Relaxed surfaces of Ti6Ga2C (P-3m1)

Miller indices refer to the conventional cell with roughly a = 5.8 Å, c = 4.7 Å. A slab's termination, or an adsorbate's site, needn't be the most stable one. Unless it was free, the lattice is the bulk crystal's, which may come from another functional.

A (10-10) slab (6 C, 12 Ga and 36 Ti atoms), relaxed in r2SCAN:
54
Lattice="5.7563 0 0 0 9.448 0 0 0 28.058" pbc="T T F"
Ti 0 1.141 7.319
Ti 0 5.865 7.319
Ga 2.878 1.131 7.461
Ga 2.878 5.855 7.461
Ti 1.477 3.504 8.183
Ti 4.28 3.504 8.183
Ti 1.477 8.228 8.183
Ti 4.28 8.228 8.183
C 0 4.716 9.01
C 0 9.44 9.01
Ti 1.448 1.21 9.906
Ti 4.308 1.21 9.906
Ti 1.448 5.934 9.906
Ti 4.308 5.934 9.906
Ti 0 3.527 10.733
Ga 2.878 3.571 10.682
Ti 0 8.251 10.733
Ga 2.878 8.295 10.682
Ti 2.878 1.207 12.334
Ti 2.878 5.931 12.334
Ga 0 1.16 12.365
Ga 0 5.884 12.365
Ti 1.41 3.516 13.179
Ti 4.346 3.516 13.179
Ti 1.41 8.24 13.179
Ti 4.346 8.24 13.179
C 2.878 0 14.029
C 2.878 4.724 14.029
Ti 1.41 1.208 14.879
Ti 4.346 1.208 14.879
Ti 1.41 5.932 14.879
Ti 4.346 5.932 14.879
Ti 2.878 3.517 15.724
Ga 0 3.564 15.693
Ti 2.878 8.241 15.724
Ga 0 8.287 15.693
Ti 0 1.197 17.325
Ti 0 5.921 17.325
Ga 2.878 1.153 17.376
Ga 2.878 5.877 17.376
Ti 1.448 3.514 18.152
Ti 4.308 3.514 18.152
Ti 1.448 8.238 18.152
Ti 4.308 8.238 18.152
C 0 0.008 19.048
C 0 4.732 19.048
Ti 1.477 1.22 19.875
Ti 4.28 1.22 19.875
Ti 1.477 5.944 19.875
Ti 4.28 5.944 19.875
Ga 2.878 3.593 20.597
Ga 2.878 8.317 20.597
Ti 0 3.583 20.739
Ti 0 8.307 20.739

A (0001) slab (4 C, 8 Ga and 24 Ti atoms, net moment 4.3 μB), relaxed in r2SCAN:
36
Lattice="5.7563 0 0 -2.8782 4.9851 0 0 0 31.3023" pbc="T T F"
Ti 1.467 0.847 7.365
Ti 4.29 0.847 7.365
Ga 0 3.323 7.35
Ti 2.878 3.292 7.365
C 0 0 8.533
Ga 2.878 1.662 9.703
Ti 0 1.69 9.765
Ti -1.415 4.14 9.765
Ti 1.415 4.14 9.765
Ti 1.468 0.848 12.077
Ti 4.288 0.848 12.077
Ga 0 3.323 12.125
Ti 2.878 3.289 12.077
C 0 0 13.284
Ga 2.878 1.662 14.444
Ti 0 1.693 14.497
Ti -1.412 4.139 14.497
Ti 1.412 4.139 14.497
Ti 1.466 0.847 16.805
Ti 4.29 0.847 16.805
Ti 2.878 3.292 16.805
Ga 0 3.323 16.859
C 0 0 18.019
Ti 0 1.696 19.225
Ga 2.878 1.662 19.177
Ti -1.41 4.137 19.225
Ti 1.41 4.137 19.225
Ti 1.463 0.845 21.537
Ti 4.293 0.845 21.537
Ti 2.878 3.296 21.537
Ga 0 3.323 21.599
C 0 0 22.77
Ti 0 1.693 23.937
Ti -1.412 4.138 23.937
Ti 1.412 4.138 23.937
Ga 2.878 1.662 23.952

A (20-21) slab (6 C, 12 Ga and 36 Ti atoms, net moment 0.4 μB), relaxed in r2SCAN:
54
Lattice="5.7563 0 0 -2.8782 10.6825 0 0 0 26.1134" pbc="T T F"
Ti 1.4 0.448 7.437
Ti 4.356 0.448 7.437
C 2.878 1.912 7.377
Ti 2.878 5.914 7.395
Ga 0 5.663 7.476
Ti 0 8.501 7.641
Ti 1.423 3.33 7.801
Ti 4.333 3.33 7.801
Ga 2.878 8.692 7.759
Ga 0 1.627 9.549
Ti -1.465 6.866 9.487
Ti 1.465 6.866 9.487
Ti 2.878 1.649 9.584
C 0 8.36 9.675
Ti -1.445 9.852 9.889
Ti 1.445 9.852 9.889
Ti 0 4.45 9.979
Ga 2.878 4.459 9.953
Ti 0 8.071 11.745
Ga 2.878 8.108 11.716
Ti 1.472 2.725 11.8
Ti 4.284 2.725 11.8
C 0 4.201 12.018
Ti 0 0.276 12.055
Ga 2.878 0.25 12.114
Ti -1.476 5.661 12.169
Ti 1.476 5.661 12.169
Ti -1.402 9.2 13.944
Ti 1.402 9.2 13.944
Ga 2.878 3.928 13.999
Ti 0 3.903 14.058
C 2.878 10.66 14.096
Ti 1.472 1.453 14.313
Ti 4.284 1.453 14.313
Ga 0 6.752 14.398
Ti 2.878 6.789 14.369
Ti 2.878 10.41 16.134
Ti 1.433 5.009 16.224
Ti 4.323 5.009 16.224
Ga 0 10.401 16.161
C 2.878 6.501 16.438
Ti 2.878 2.529 16.529
Ga 0 2.551 16.565
Ti -1.413 7.995 16.627
Ti 1.413 7.995 16.627
Ti 1.423 0.848 18.313
Ti 4.333 0.848 18.313
Ga 0 6.168 18.354
Ti 2.878 6.36 18.472
Ga 2.878 9.197 18.637
C 2.878 2.266 18.737
Ti 1.4 3.73 18.677
Ti 4.356 3.73 18.677
Ti 0 8.947 18.718

A (10-11) slab (6 C, 12 Ga and 36 Ti atoms), relaxed in r2SCAN with the first 18 atoms held:
54
Lattice="5.7563 0 0 0 13.7357 0 0 0 23.9046" pbc="T T F"
Ga 0 3.207 10.844
Ti 2.878 3.225 10.779
Ti 0 10.093 10.779
Ga 2.878 10.075 10.844
Ti 0 0.394 11.444
Ga 2.878 0.411 11.379
Ga 0 7.279 11.379
Ti 2.878 7.262 11.444
Ti 1.411 5.069 12.527
Ti 4.345 5.069 12.527
Ti 1.467 11.937 12.527
Ti 4.289 11.937 12.527
C 2.878 3.619 12.826
C 0 10.486 12.826
Ti 1.411 2.168 13.126
Ti 4.345 2.168 13.126
Ti 1.467 9.036 13.126
Ti 4.289 9.036 13.126
Ti 2.878 6.35 7.45
Ti 0 13.218 7.45
Ga 0 6.563 7.635
Ga 2.878 13.431 7.635
Ti 0 3.772 7.93
Ti 2.878 10.639 7.93
Ga 2.878 3.651 8.064
Ga 0 10.519 8.064
Ti 1.422 1.533 9.031
Ti 4.334 1.533 9.031
Ti 1.456 8.401 9.031
Ti 4.3 8.401 9.031
C 0 0.042 9.404
C 2.878 6.91 9.404
Ti 1.432 5.399 9.641
Ti 4.324 5.399 9.641
Ti 1.446 12.267 9.641
Ti 4.311 12.267 9.641
Ti 0 6.844 14.281
Ga 2.878 6.856 14.297
Ga 0 13.724 14.297
Ti 2.878 13.712 14.281
Ga 0 4.014 14.826
Ti 2.878 3.965 14.836
Ti 0 10.833 14.836
Ga 2.878 10.882 14.826
Ti 1.414 1.803 16.011
Ti 4.342 1.803 16.011
Ti 1.464 8.671 16.011
Ti 4.292 8.671 16.011
C 2.878 0.388 16.432
Ti 1.442 5.771 16.44
Ti 4.314 5.771 16.44
C 0 7.255 16.432
Ti 1.436 12.639 16.44
Ti 4.321 12.639 16.44
